Crystal record: Cu2TeBr2 (Pmmm)

This crystal was built from Cu2SBr2 (Pmmm; itself a randomly generated crystal) by replacing S by Te.

rev-vdW-DF2: plane-wave DFT (VASP), gave the structure

Computing times, on virtual CPUs of a shared Intel Xeon server
Method | k-points | One run
rev-vdW-DF2 (VASP) | 10×10×4 | 2.8 min on 2 CPUs
r2SCAN+D4 (VASP) | 10×10×4 | 8.6 min on 4 CPUs
HSEsol (VASP) | 6×6×2 | 4.1 min on 16 CPUs
One run is the wall time to compute the 5-atom cell from scratch, at fixed geometry with those k-points, plus any analysis of its bands, orbitals and charges, which differs between methods.

A machine-learned potential finds that this structure, once disturbed, distorts and gains at least 98 meV per atom. The formation energy's elemental references include the Br2 molecule. The density of states is a broadened average over interpolated bands, and can be 20% or more from the value at the Fermi level itself.

Orthorhombic, Pmmm (No. 47), with a = 3.766 Å, b = 4.223 Å, c = 9.330 Å
Te 1h (1/2, 1/2, 1/2)
Cu 2s (1/2, 0, 0.346)
Br 2q (0, 0, 0.193)

Property | rev-vdW-DF2
Formation energy (eV/atom) | −0.242
Volume per atom (Å³) | 29.68
Density of states at E_F (states/eV per atom) | 0.76

It has no band gap in rev-vdW-DF2, and the states at the Fermi level are mainly Cu d, Te p and Br p. Local-orbital LDA in the program SIESTA disagrees on the volume per atom, giving 27.29 Å³.

At 0 K, local-orbital LDA in the program SIESTA finds it unstable, with imaginary vibration at the zone centre (down to 41i cm⁻¹).